Relaxed structures from a DFT study of a free-standing (001) film of 6 cation layers cut from monoclinic (P21/c) ZrO2; with 1 × (O replaced by 2 F) on each face per 27 Å² cell

They can include metastable forms, forms that only their symmetry keeps from distorting, and reference structures, such as a clean host or a free molecule. Many lattices were held, and may come from another functional. Learned potentials proposed many of the starting structures, and made any amorphous part.

A film (4 F, 22 O and 12 Zr atoms), relaxed in r2SCAN+rVV10:
38
Lattice="5.1297 0 0 0 5.2336 0 0 0 29.7" pbc="T T F"
F 4.129 4.023 6.99
O 4.389 1.439 7.208
F 1.465 4.279 7.642
Zr 3.151 0.27 8.127
Zr 0.086 2.794 8.374
O 1.796 1.687 8.722
O 3.717 3.981 9.48
O 4.162 1.305 9.757
O 0.931 3.572 10.301
Zr 2.57 2.419 10.68
Zr 4.841 5 11.117
O 1.399 0.925 11.425
O 3.261 3.881 12.093
O 3.735 1.337 12.355
O 0.481 4.308 12.989
Zr 2.179 0.224 13.326
Zr 4.399 2.828 13.739
O 0.971 1.701 14.064
O 2.835 3.958 14.722
O 3.309 1.269 14.978
O 0.042 3.527 15.635
Zr 1.745 2.399 15.961
Zr 3.965 5.003 16.374
O 0.532 0.92 16.71
O 2.408 3.89 17.345
O 2.882 1.347 17.606
O 4.744 4.302 18.275
Zr 1.301 0.228 18.583
Zr 3.572 2.809 19.02
O 0.082 1.656 19.399
O 1.981 3.923 19.943
O 2.425 1.248 20.22
O 4.347 3.542 20.978
Zr 0.927 2.434 21.326
Zr 2.991 4.958 21.573
F 4.676 0.95 22.059
O 1.754 3.788 22.492
F 2.011 1.203 22.71

A film (4 F, 22 O and 12 Zr atoms), relaxed in r2SCAN+rVV10:
38
Lattice="5.1297 0 0 0 5.2336 0 0 0 29.7" pbc="T T F"
F 4.135 4.01 6.987
O 4.403 1.427 7.203
F 1.469 4.275 7.648
Zr 3.163 0.26 8.122
Zr 0.095 2.782 8.372
O 1.811 1.683 8.714
O 3.725 3.971 9.478
O 4.175 1.293 9.751
O 0.932 3.548 10.311
Zr 2.582 2.408 10.676
Zr 4.851 4.991 11.115
O 1.418 0.9 11.41
O 3.268 3.87 12.092
O 3.748 1.331 12.345
O 0.477 4.318 13.005
Zr 2.191 0.212 13.319
Zr 4.408 2.816 13.736
O 0.999 1.715 14.037
O 2.842 3.949 14.72
O 3.326 1.254 14.962
O 0.031 3.478 15.66
Zr 1.757 2.382 15.949
Zr 3.98 5 16.365
O 0.578 0.857 16.656
O 2.413 3.875 17.343
O 2.904 1.342 17.585
O 4.722 4.354 18.304
Zr 1.331 0.195 18.567
Zr 3.556 2.823 19.004
O 0.158 1.73 19.3
O 2.014 3.953 19.955
O 2.464 1.243 20.186
O 4.329 3.454 20.983
Zr 0.834 2.262 21.266
Zr 3.141 5.043 21.531
O 4.798 0.805 21.871
F 1.804 3.722 22.528
F 2.109 1.175 22.713

A film (4 F, 22 O and 12 Zr atoms), relaxed in r2SCAN+rVV10:
38
Lattice="5.1297 0 0 0 5.2336 0 0 0 29.7" pbc="T T F"
F 4.029 4.048 6.994
F 4.343 1.504 7.173
O 1.336 4.431 7.858
Zr 3.003 0.184 8.175
Zr 0.176 2.959 8.444
O 1.822 1.782 8.715
O 3.677 3.983 9.521
O 4.133 1.27 9.743
O 0.843 3.475 10.422
Zr 2.588 2.402 10.699
Zr 4.813 5.032 11.136
O 1.435 0.85 11.382
O 3.238 3.881 12.119
O 3.735 1.352 12.349
O 0.421 4.391 13.067
Zr 2.168 0.22 13.331
Zr 4.388 2.837 13.749
O 1.005 1.773 14.009
O 2.818 3.97 14.739
O 3.312 1.268 14.961
O 5.124 3.464 15.691
Zr 1.741 2.4 15.951
Zr 3.963 5.018 16.369
O 0.58 0.846 16.634
O 2.395 3.886 17.352
O 2.892 1.357 17.581
O 4.695 4.388 18.318
Zr 1.318 0.205 18.564
Zr 3.543 2.835 19.001
O 0.159 1.763 19.278
O 1.999 3.967 19.957
O 2.455 1.254 20.179
O 4.31 3.455 20.985
Zr 0.828 2.279 21.256
Zr 3.13 5.054 21.525
O 4.798 0.806 21.842
F 1.791 3.734 22.527
F 2.105 1.189 22.706
